Relaxed structures from a DFT study of Cl on S's site at the I2 stacking fault on (0001) in CdS (P63mc)

They can include metastable forms and reference structures, such as a clean host or a free molecule. Learned potentials proposed many of the starting structures, and made any amorphous part.

A guest at one site (Cd96ClS95, charge +1), relaxed in r2SCAN:
192
Lattice="12.4917 -7.2121 0 0 14.4242 0 -2.082 -1.202 27.0713" pbc="T T T"
Cd 0.002 0.001 0.004
Cd 4.162 0.001 0.003
Cd 2.082 3.604 0.003
S 6.246 -3.606 2.544
S 10.41 -3.606 2.547
S 8.328 0 2.544
S 6.246 3.606 2.547
S 10.411 3.606 2.544
S 0 7.212 2.544
S 4.165 7.212 2.544
S 8.328 7.212 2.544
S 2.082 10.818 2.547
S 0.004 0.002 2.556
S 4.161 0.002 2.556
S 2.082 3.602 2.556
Cd 10.408 -6.01 3.368
Cd 4.165 -2.406 3.368
Cd 8.328 -2.404 3.365
Cd 2.082 1.202 3.391
Cd 6.248 1.202 3.368
Cd 10.41 1.202 3.366
Cd -0.001 4.809 3.368
Cd 4.165 4.809 3.368
Cd 8.329 4.808 3.365
Cd 2.082 8.413 3.365
Cd 6.246 8.414 3.366
Cd 0 12.018 3.368
S 10.406 -6.009 5.925
S 4.165 -2.409 5.925
S 8.326 -2.403 5.92
S 6.251 1.203 5.925
S 10.41 1.202 5.921
S -0.003 4.811 5.925
S 4.168 4.811 5.925
S 8.33 4.809 5.92
S 2.082 8.411 5.92
S 6.246 8.414 5.921
S -0.001 12.015 5.925
S 2.083 1.202 5.957
Cd 6.25 -3.609 6.742
Cd 10.406 -3.604 6.737
Cd -0.015 -0.009 6.735
Cd 4.18 -0.009 6.735
Cd 8.333 -0.002 6.742
Cd 2.082 3.624 6.735
Cd 6.251 3.609 6.737
Cd 10.406 3.603 6.742
Cd 0 7.217 6.742
Cd 4.165 7.217 6.742
Cd 8.324 7.21 6.742
Cd 2.082 10.812 6.737
S 6.25 -3.608 9.3
S 10.403 -3.602 9.297
S -0.022 -0.013 9.313
S 4.187 -0.013 9.313
S 8.332 -0.003 9.3
S 2.083 3.632 9.313
S 6.254 3.61 9.297
S 10.406 3.604 9.3
S 0.001 7.216 9.3
S 4.164 7.216 9.3
S 8.325 7.209 9.3
S 2.083 10.809 9.297
Cd 2.082 1.202 9.873
Cd 10.388 -5.995 10.115
Cd 4.163 -2.431 10.115
Cd 8.322 -2.401 10.133
Cd 6.269 1.217 10.115
Cd 10.41 1.202 10.123
Cd -0.023 4.819 10.115
Cd 4.188 4.82 10.115
Cd 8.334 4.811 10.133
Cd 2.083 8.407 10.133
Cd 6.246 8.414 10.123
Cd 0.002 11.993 10.115
S 10.404 -6.031 12.674
S 4.186 -2.4 12.674
S 8.341 -2.411 12.686
Cl 2.082 1.202 12.689
S 6.253 1.181 12.674
S 10.41 1.202 12.678
S 0.015 4.824 12.674
S 4.15 4.824 12.674
S 8.316 4.8 12.686
S 2.083 8.429 12.686
S 6.246 8.414 12.678
S -0.021 12.025 12.674
Cd 8.317 -4.812 13.532
Cd 10.408 -1.19 13.532
Cd 8.34 2.399 13.532
Cd 6.248 6.022 13.532
Cd -0.009 9.608 13.532
Cd 4.174 9.608 13.532
Cd 2.082 -1.422 13.606
Cd 6.272 -1.217 13.55
Cd -0.19 2.514 13.606
Cd 4.355 2.514 13.607
Cd 2.083 6.04 13.55
Cd 10.384 5.995 13.55
S 8.337 -4.814 16.074
S 2.082 -1.187 16.095
S 6.258 -1.209 16.084
S 10.42 -1.207 16.074
S 0.014 2.396 16.095
S 4.151 2.396 16.095
S 8.319 2.398 16.074
S 2.082 6.023 16.084
S 6.237 6.005 16.074
S 10.399 6.003 16.083
S 0 9.626 16.074
S 4.165 9.626 16.074
Cd 6.256 -3.617 16.932
Cd 10.404 -3.603 16.943
Cd -0.025 -0.015 16.943
Cd 4.19 -0.015 16.943
Cd 8.342 -0.003 16.932
Cd 2.083 3.635 16.943
Cd 6.252 3.609 16.943
Cd 10.401 3.596 16.932
Cd -0.004 7.225 16.932
Cd 4.169 7.225 16.932
Cd 8.315 7.209 16.932
Cd 2.082 10.811 16.943
S 6.248 -3.608 19.469
S 10.411 -3.607 19.475
S 0 -0.001 19.474
S 4.165 -0.001 19.474
S 8.33 -0.001 19.47
S 2.082 3.606 19.474
S 6.245 3.605 19.475
S 10.409 3.605 19.469
S 0 7.214 19.469
S 4.165 7.214 19.469
S 8.327 7.211 19.469
S 2.082 10.819 19.475
Cd 8.328 -4.811 20.316
Cd 2.082 -1.202 20.319
Cd 6.25 -1.205 20.315
Cd 10.412 -1.201 20.315
Cd 0.001 2.403 20.319
Cd 4.164 2.403 20.319
Cd 8.33 2.402 20.315
Cd 2.082 6.014 20.314
Cd 6.245 6.012 20.316
Cd 10.406 6.007 20.315
Cd -0.002 9.616 20.316
Cd 4.167 9.616 20.315
S 8.329 -4.809 22.857
S 2.082 -1.201 22.858
S 6.246 -1.202 22.855
S 10.411 -1.203 22.856
S 0.001 2.403 22.858
S 4.163 2.403 22.858
S 8.329 2.404 22.856
S 2.082 6.009 22.855
S 6.247 6.01 22.856
S 10.41 6.01 22.855
S 0 9.617 22.857
S 4.164 9.617 22.856
Cd 6.247 -3.607 23.691
Cd 10.411 -3.607 23.694
Cd -0.001 -0.001 23.696
Cd 4.164 -0.001 23.695
Cd 8.329 -0.001 23.69
Cd 2.082 3.606 23.695
Cd 6.247 3.606 23.691
Cd 10.41 3.607 23.694
Cd 0.001 7.213 23.691
Cd 4.164 7.212 23.69
Cd 8.329 7.211 23.694
Cd 2.082 10.818 23.694
S 6.247 -3.607 26.237
S 10.412 -3.608 26.24
S 0 0 26.242
S 4.162 -0.001 26.241
S 8.328 0 26.236
S 2.08 3.605 26.241
S 6.246 3.605 26.237
S 10.41 3.608 26.24
S 0 7.213 26.237
S 4.164 7.212 26.236
S 8.33 7.211 26.24
S 2.082 10.82 26.24
Cd 4.164 -4.808 27.064
Cd 8.328 -4.809 27.066
Cd 6.246 -1.202 27.065
Cd 4.164 2.404 27.067
Cd 8.328 2.404 27.064
Cd -2.082 6.01 27.064
Cd 2.082 6.01 27.065
Cd 6.246 6.01 27.064
Cd 0 9.616 27.066

A guest at one site (Cd96ClS95, charge +1), relaxed in r2SCAN:
192
Lattice="12.4917 -7.2121 0 0 14.4242 0 -2.082 -1.202 27.0713" pbc="T T T"
Cd 6.246 -3.605 0.004
Cd 10.41 -3.606 0.004
Cd 0 0 0.005
Cd 4.163 -0.001 0.006
Cd 8.329 -0.001 0.005
Cd 2.081 3.605 0.006
Cd 6.246 3.606 0.01
Cd 10.411 3.606 0.004
Cd 0.001 7.211 0.004
Cd 4.164 7.213 0.004
Cd 8.328 7.213 0.004
Cd 2.083 10.818 0.004
S 6.245 -3.605 2.55
S 10.411 -3.605 2.55
S 10.409 3.607 2.549
S 0.001 7.211 2.55
S 8.328 7.212 2.549
S 2.083 10.819 2.55
S 0.002 0.001 2.55
S 4.164 0.001 2.552
S 8.327 0.001 2.55
S 2.083 3.606 2.552
S 6.245 3.606 2.555
S 4.164 7.211 2.55
Cd 10.41 -6.01 3.377
Cd 4.164 -2.403 3.38
Cd 8.328 -2.404 3.377
Cd 2.083 1.202 3.383
Cd 6.246 1.202 3.383
Cd 10.41 1.202 3.376
Cd 0.001 4.808 3.38
Cd 4.164 4.808 3.383
Cd 8.328 4.808 3.381
Cd 2.082 8.415 3.377
Cd 6.246 8.415 3.376
Cd 0 12.02 3.377
S 10.41 -6.01 5.927
S 4.164 -2.401 5.932
S 8.329 -2.404 5.927
S 2.083 1.203 5.935
S 6.245 1.203 5.936
S 10.41 1.202 5.927
S 0.002 4.807 5.932
S 4.164 4.807 5.936
S 8.326 4.807 5.932
S 2.082 8.415 5.927
S 6.246 8.415 5.927
S 0 12.02 5.927
Cd 6.247 -3.606 6.749
Cd 10.41 -3.606 6.749
Cd -0.001 -0.001 6.748
Cd 8.33 -0.001 6.749
Cd 10.41 3.606 6.749
Cd 0.001 7.213 6.749
Cd 4.164 7.214 6.749
Cd 8.327 7.213 6.749
Cd 2.081 10.819 6.749
Cd 4.164 0 6.759
Cd 2.082 3.606 6.759
Cd 6.246 3.606 6.759
S 6.248 -3.604 9.304
S 10.411 -3.608 9.304
S -0.006 -0.003 9.306
S 4.164 0.003 9.319
S 8.334 -0.003 9.306
S 2.085 3.605 9.319
S 6.244 3.605 9.319
S 10.409 3.604 9.304
S 0.003 7.213 9.304
S 4.164 7.219 9.306
S 8.325 7.213 9.304
S 2.08 10.82 9.304
Cd 10.405 -6.01 10.123
Cd 4.164 -2.408 10.118
Cd 8.331 -2.408 10.123
Cd 2.07 1.195 10.116
Cd 6.258 1.195 10.116
Cd 10.415 1.202 10.123
Cd -0.004 4.811 10.118
Cd 4.164 4.822 10.116
Cd 8.332 4.811 10.118
Cd 2.08 8.419 10.123
Cd 6.248 8.419 10.123
Cd -0.003 12.017 10.123
S 10.407 -6.012 12.682
S 4.164 -2.414 12.68
S 8.331 -2.405 12.682
S 2.062 1.191 12.696
S 6.265 1.191 12.696
S 10.412 1.2 12.682
S -0.009 4.813 12.68
S 4.164 4.83 12.695
S 8.336 4.813 12.68
S 2.082 8.417 12.682
S 6.245 8.417 12.682
S -0.003 12.019 12.682
Cd 4.164 2.404 13.277
Cd 8.328 -4.808 13.508
Cd 2.084 -1.228 13.501
Cd 6.243 -1.228 13.501
Cd 10.402 -1.198 13.52
Cd -0.021 2.419 13.501
Cd 8.349 2.419 13.501
Cd 2.058 6.021 13.501
Cd 6.269 6.021 13.501
Cd 10.417 6.014 13.52
Cd 0 9.616 13.508
Cd 4.164 9.608 13.52
S 8.328 -4.809 16.062
S 2.059 -1.198 16.06
S 6.268 -1.198 16.06
S 10.42 -1.209 16.073
S -0.007 2.382 16.06
Cl 4.164 2.404 16.083
S 8.334 2.382 16.06
S 2.097 6.027 16.06
S 6.23 6.027 16.06
S 10.399 6.003 16.072
S -0.001 9.616 16.062
S 4.164 9.628 16.073
Cd 6.255 -3.615 16.918
Cd 10.398 -3.611 16.917
Cd -0.025 -0.015 16.942
Cd 8.352 -0.015 16.942
Cd 10.421 3.601 16.918
Cd -0.003 7.224 16.918
Cd 4.163 7.24 16.942
Cd 8.33 7.224 16.918
Cd 2.072 10.81 16.917
Cd 4.164 -0.225 16.994
Cd 1.887 3.718 16.994
Cd 6.44 3.718 16.994
S 6.246 -3.603 19.459
S 10.413 -3.607 19.459
S -0.001 -0.001 19.474
S 4.164 0.002 19.482
S 8.329 -0.001 19.474
S 2.084 3.605 19.482
S 6.244 3.605 19.483
S 10.407 3.605 19.459
S 0.003 7.21 19.459
S 4.164 7.213 19.474
S 8.326 7.21 19.459
S 2.082 10.821 19.459
Cd 8.328 -4.808 20.308
Cd 2.069 -1.212 20.328
Cd 6.259 -1.212 20.329
Cd 10.416 -1.206 20.313
Cd -0.015 2.397 20.328
Cd 4.164 2.404 20.328
Cd 8.344 2.397 20.329
Cd 2.08 6.026 20.328
Cd 6.248 6.027 20.329
Cd 10.404 6.007 20.313
Cd 0 9.616 20.308
Cd 4.164 9.623 20.313
S 8.328 -4.808 22.847
S 0 9.616 22.847
S 2.083 -1.202 22.86
S 6.246 -1.202 22.861
S 10.411 -1.203 22.851
S 0.001 2.404 22.86
S 4.164 2.404 22.856
S 8.328 2.404 22.861
S 2.082 6.01 22.86
S 6.246 6.01 22.861
S 10.409 6.009 22.851
S 4.164 9.618 22.851
Cd 6.247 -3.61 23.698
Cd 10.407 -3.605 23.698
Cd -0.003 -0.002 23.7
Cd 4.164 -0.002 23.704
Cd 8.332 -0.002 23.7
Cd 2.081 3.607 23.704
Cd 6.247 3.607 23.704
Cd 10.414 3.607 23.698
Cd -0.002 7.215 23.698
Cd 4.164 7.217 23.7
Cd 8.331 7.215 23.698
Cd 2.081 10.815 23.698
S 6.247 -3.606 26.238
S 10.41 -3.606 26.238
S 0 0 26.24
S 4.164 0.001 26.243
S 8.329 -0.001 26.24
S 2.083 3.605 26.242
S 6.245 3.605 26.242
S 10.411 3.606 26.239
S 0 7.213 26.238
S 4.164 7.213 26.24
S 8.329 7.213 26.238
S 2.082 10.819 26.238

A guest at one site (Cd96ClS95, charge +1), relaxed in r2SCAN:
192
Lattice="12.4917 -7.2121 0 0 14.4242 0 -2.082 -1.202 27.0713" pbc="T T T"
Cd 0 0 0.011
S 6.249 -3.607 2.535
S 10.41 -3.602 2.542
S 4.168 -0.001 2.542
S 8.328 0 2.535
S 2.083 3.61 2.542
S 6.244 3.605 2.535
S 10.407 3.604 2.542
S 0 7.215 2.535
S 4.164 7.212 2.535
S 8.325 7.211 2.542
S 2.085 10.816 2.542
S 0 0 2.578
Cd 10.394 -6.001 3.354
Cd 4.17 -2.407 3.354
Cd 8.325 -2.401 3.357
Cd 2.098 1.211 3.354
Cd 6.251 1.204 3.357
Cd 10.409 1.197 3.357
Cd 0 4.815 3.354
Cd 4.168 4.811 3.357
Cd 8.322 4.805 3.354
Cd 2.083 8.409 3.357
Cd 6.242 8.416 3.357
Cd 0 12.002 3.354
S 10.387 -5.996 5.934
S 4.173 -2.409 5.913
S 8.324 -2.402 5.915
S 2.105 1.215 5.934
S 6.25 1.204 5.915
S 10.41 1.198 5.915
S 0 4.818 5.913
S 4.168 4.81 5.915
S 8.319 4.803 5.913
S 2.082 8.41 5.915
S 6.242 8.417 5.915
S 0 11.994 5.934
Cd 0 0 6.495
Cd 10.411 -3.578 6.734
Cd 4.188 -0.014 6.734
Cd 8.328 0 6.741
Cd 2.082 3.634 6.734
Cd 10.386 3.593 6.734
Cd 4.164 7.212 6.741
Cd 8.304 7.198 6.734
Cd 2.107 10.805 6.734
Cd 6.252 -3.609 6.751
Cd 6.24 3.602 6.751
Cd 0 7.219 6.751
S 6.261 -3.614 9.304
S 10.428 -3.587 9.293
Cl 0.001 0 9.304
S 4.171 -0.025 9.293
S 8.328 0 9.295
S 2.064 3.625 9.293
S 6.231 3.597 9.304
S 10.385 3.613 9.292
S 0 7.23 9.304
S 4.164 7.212 9.295
S 8.321 7.187 9.293
S 2.107 10.825 9.293
Cd 8.328 -2.392 10.146
Cd 6.257 1.196 10.146
Cd 10.4 1.196 10.146
Cd 4.165 4.82 10.146
Cd 2.093 8.407 10.146
Cd 6.235 8.409 10.145
Cd 10.221 -5.901 10.215
Cd 4.193 -2.421 10.169
Cd 2.272 1.312 10.216
Cd 0.001 4.842 10.169
Cd 8.298 4.791 10.169
Cd 0 11.801 10.216
S 10.423 -6.017 12.705
S 4.178 -2.412 12.702
S 8.339 -2.408 12.689
S 2.07 1.195 12.706
S 6.237 1.195 12.689
S 10.409 1.213 12.689
S 0.001 4.824 12.702
S 4.154 4.803 12.689
S 8.315 4.8 12.702
S 2.084 8.425 12.689
S 6.256 8.408 12.688
S 0.001 12.035 12.706
Cd 6.261 -1.205 13.547
Cd 10.405 -1.188 13.547
Cd 8.319 2.393 13.546
Cd 2.087 6.024 13.547
Cd 6.232 6.008 13.546
Cd 4.174 9.605 13.547
Cd 8.323 -4.805 13.555
Cd 2.108 -1.216 13.554
Cd 0 2.433 13.554
Cd 4.17 2.407 13.555
Cd 10.385 5.996 13.554
Cd 0.001 9.61 13.555
S 8.331 -4.81 16.087
S 2.083 -1.202 16.086
S 6.249 -1.204 16.085
S 10.41 -1.199 16.085
S 0 2.405 16.086
S 4.161 2.402 16.088
S 8.325 2.402 16.084
S 2.083 6.014 16.085
S 6.243 6.008 16.084
S 10.409 6.01 16.086
S 0 9.62 16.087
S 4.167 9.614 16.085
Cd 6.247 -3.607 16.932
Cd 10.41 -3.601 16.934
Cd 0 0 16.932
Cd 4.168 -0.003 16.933
Cd 8.328 0 16.936
Cd 2.082 3.611 16.933
Cd 6.246 3.606 16.933
Cd 10.405 3.604 16.933
Cd 0 7.213 16.932
Cd 4.165 7.212 16.936
Cd 8.324 7.209 16.933
Cd 2.087 10.816 16.934
S 6.247 -3.607 19.473
S 10.41 -3.606 19.474
S -0.001 -0.001 19.472
S 4.163 -0.001 19.473
S 8.328 0.001 19.476
S 2.081 3.606 19.473
S 6.246 3.606 19.473
S 10.409 3.607 19.473
S 0 7.214 19.473
S 4.165 7.212 19.476
S 8.328 7.211 19.473
S 2.082 10.818 19.474
Cd 8.329 -4.81 20.31
Cd 2.081 -1.202 20.31
Cd 6.246 -1.203 20.308
Cd 10.411 -1.202 20.309
Cd 0 2.403 20.31
Cd 4.164 2.404 20.308
Cd 8.328 2.405 20.311
Cd 2.082 6.01 20.308
Cd 6.247 6.01 20.312
Cd 10.41 6.01 20.311
Cd -0.001 9.617 20.31
Cd 4.165 9.616 20.309
S 8.329 -4.811 22.856
S 2.079 -1.201 22.856
S 6.246 -1.202 22.853
S 10.41 -1.203 22.854
S 0 2.401 22.856
S 4.165 2.404 22.853
S 8.33 2.406 22.857
S 2.082 6.01 22.853
S 6.249 6.011 22.857
S 10.41 6.01 22.857
S -0.002 9.618 22.856
S 4.163 9.617 22.854
Cd 6.247 -3.607 23.681
Cd 10.41 -3.607 23.683
Cd -0.002 -0.001 23.691
Cd 4.163 0 23.68
Cd 8.328 0 23.68
Cd 2.082 3.606 23.68
Cd 6.246 3.606 23.683
Cd 10.41 3.609 23.691
Cd 0 7.213 23.681
Cd 4.164 7.212 23.68
Cd 8.33 7.211 23.691
Cd 2.081 10.819 23.683
S 6.247 -3.606 26.231
S 10.41 -3.607 26.234
S -0.004 -0.003 26.244
S 4.163 -0.001 26.231
S 8.328 0.001 26.231
S 2.081 3.606 26.231
S 6.246 3.606 26.234
S 10.41 3.611 26.244
S 0 7.213 26.231
S 4.165 7.211 26.231
S 8.332 7.21 26.244
S 2.082 10.818 26.234
Cd 8.328 -4.807 27.056
Cd 2.083 -1.202 27.056
Cd 6.246 -1.202 27.051
Cd 10.41 -1.201 27.051
Cd 0.001 2.405 27.055
Cd 4.163 2.403 27.051
Cd 8.327 2.403 27.055
Cd 2.082 6.01 27.051
Cd 6.245 6.01 27.055
Cd 0.001 9.615 27.056
Cd 4.165 9.616 27.051

A guest at one site (Cd96ClS95, charge +1), relaxed in r2SCAN:
192
Lattice="12.4917 -7.2121 0 0 14.4242 0 -2.082 -1.202 27.0713" pbc="T T T"
S 6.259 -3.612 2.538
S 10.428 -3.586 2.526
Cl 0 0.001 2.541
S 4.171 -0.024 2.526
S 8.328 0.001 2.527
S 2.064 3.626 2.526
S 6.233 3.6 2.538
S 10.384 3.613 2.526
S 0 7.228 2.538
S 4.164 7.213 2.527
S 8.321 7.188 2.525
S 2.107 10.826 2.526
Cd 10.219 -5.899 3.448
Cd 4.192 -2.419 3.408
Cd 8.327 -2.391 3.378
Cd 6.257 1.198 3.378
Cd 10.4 1.196 3.378
Cd 2.272 1.313 3.448
Cd 0 4.841 3.408
Cd 4.165 4.821 3.378
Cd 8.3 4.793 3.408
Cd 2.092 8.408 3.378
Cd 6.235 8.41 3.378
Cd 0 11.801 3.448
S 10.412 -6.011 5.939
S 4.165 -2.404 5.939
S 8.33 -2.405 5.92
S 2.079 1.202 5.939
S 6.243 1.202 5.92
S 10.41 1.206 5.92
S 0 4.811 5.939
S 4.161 4.807 5.92
S 8.326 4.808 5.939
S 2.082 8.418 5.92
S 6.249 8.414 5.92
S 0 12.024 5.938
Cd 6.253 -3.609 6.776
Cd 10.407 -3.59 6.789
Cd 0 0.001 6.787
Cd 4.178 -0.004 6.789
Cd 8.328 0.001 6.769
Cd 2.084 3.622 6.789
Cd 6.239 3.603 6.775
Cd 10.398 3.598 6.789
Cd 0 7.221 6.776
Cd 4.164 7.213 6.769
Cd 8.314 7.208 6.789
Cd 2.093 10.81 6.789
S 6.247 -3.606 9.314
S 10.41 -3.606 9.321
S 0 0.001 9.316
S 4.164 0.002 9.321
S 8.328 0 9.309
S 2.082 3.606 9.321
S 6.245 3.606 9.314
S 10.41 3.607 9.321
S 0 7.214 9.314
S 4.164 7.213 9.309
S 8.328 7.214 9.322
S 2.081 10.82 9.321
Cd 10.409 -6.009 10.165
Cd 4.167 -2.405 10.159
Cd 8.325 -2.401 10.158
Cd 2.083 1.204 10.164
Cd 6.25 1.204 10.158
Cd 10.408 1.2 10.158
Cd 0 4.812 10.159
Cd 4.166 4.812 10.158
Cd 8.325 4.807 10.16
Cd 2.083 8.412 10.158
Cd 6.242 8.416 10.158
Cd 0 12.02 10.165
S 10.41 -6.01 12.704
S 4.163 -2.403 12.7
S 8.328 -2.404 12.699
S 2.082 1.203 12.703
S 6.248 1.203 12.699
S 10.409 1.202 12.7
S 0 4.808 12.7
S 4.165 4.81 12.699
S 8.328 4.809 12.701
S 2.081 8.415 12.699
S 6.245 8.415 12.7
S -0.001 12.022 12.704
Cd 8.326 -4.808 13.539
Cd 2.082 -1.201 13.542
Cd 6.246 -1.201 13.537
Cd 10.409 -1.202 13.538
Cd 0 2.405 13.542
Cd 4.166 2.406 13.537
Cd 8.329 2.405 13.541
Cd 2.082 6.011 13.537
Cd 6.246 6.012 13.541
Cd 10.408 6.01 13.544
Cd -0.001 9.616 13.539
Cd 4.163 9.617 13.538
S 8.328 -4.81 16.086
S 2.079 -1.2 16.089
S 6.246 -1.201 16.083
S 10.409 -1.202 16.084
S -0.001 2.402 16.089
S 4.165 2.406 16.084
S 8.33 2.407 16.087
S 2.082 6.011 16.083
S 6.248 6.012 16.087
S 10.409 6.011 16.09
S -0.003 9.619 16.086
S 4.163 9.617 16.084
Cd 6.246 -3.605 16.915
Cd 10.409 -3.606 16.918
Cd -0.002 0 16.927
Cd 4.164 0.001 16.915
Cd 8.327 0.001 16.915
Cd 2.082 3.607 16.915
Cd 6.246 3.607 16.918
Cd 10.41 3.609 16.927
Cd 0 7.213 16.915
Cd 4.164 7.213 16.915
Cd 8.329 7.212 16.927
Cd 2.081 10.819 16.918
S 6.247 -3.605 19.466
S 10.409 -3.606 19.469
S -0.005 -0.002 19.48
S 4.163 0 19.466
S 8.327 0.002 19.466
S 2.081 3.607 19.466
S 6.246 3.607 19.469
S 10.41 3.612 19.48
S 0 7.214 19.466
S 4.164 7.212 19.466
S 8.332 7.211 19.48
S 2.081 10.819 19.469
Cd 8.327 -4.806 20.291
Cd 2.083 -1.201 20.291
Cd 6.246 -1.201 20.287
Cd 10.41 -1.2 20.285
Cd 0 2.406 20.291
Cd 4.163 2.405 20.286
Cd 8.327 2.404 20.291
Cd 2.082 6.011 20.287
Cd 6.244 6.011 20.291
Cd 10.409 6.011 20.318
Cd 0 9.616 20.291
Cd 4.164 9.617 20.285
S 8.327 -4.803 22.849
S 2.085 -1.202 22.849
S 6.246 -1.201 22.842
S 10.41 -1.198 22.84
S 0 2.409 22.849
S 4.161 2.404 22.841
S 8.325 2.403 22.849
S 2.082 6.011 22.842
S 6.242 6.01 22.849
S 0.003 9.615 22.849
S 4.166 9.616 22.841
S 10.41 6.011 22.885
Cd 6.242 -3.602 23.663
Cd 10.41 -3.598 23.659
Cd 0.016 0.01 23.662
Cd 4.168 0.003 23.663
Cd 8.327 -0.004 23.663
Cd 2.085 3.61 23.663
Cd 6.24 3.604 23.659
Cd 10.41 3.589 23.662
Cd 0.001 7.208 23.663
Cd 4.159 7.215 23.663
Cd 8.312 7.222 23.662
Cd 2.088 10.816 23.659
S 6.241 -3.603 26.221
S 10.41 -3.595 26.218
S 0.023 0.014 26.242
S 4.167 0.004 26.221
S 8.328 -0.004 26.221
S 2.086 3.609 26.221
S 6.237 3.602 26.218
S 10.41 3.58 26.242
S -0.001 7.208 26.221
S 4.16 7.216 26.221
S 8.305 7.226 26.242
S 2.09 10.814 26.218
Cd 10.41 6.011 26.8
Cd 8.328 -4.778 27.039
Cd 2.106 -1.216 27.039
Cd 6.246 -1.201 27.045
Cd -0.001 2.434 27.039
Cd 8.302 2.391 27.039
Cd 2.082 6.011 27.045
Cd 6.221 5.996 27.039
Cd 0.025 9.603 27.039
Cd 4.169 -4.81 27.057
Cd 10.41 -1.195 27.057
Cd 4.158 2.402 27.057
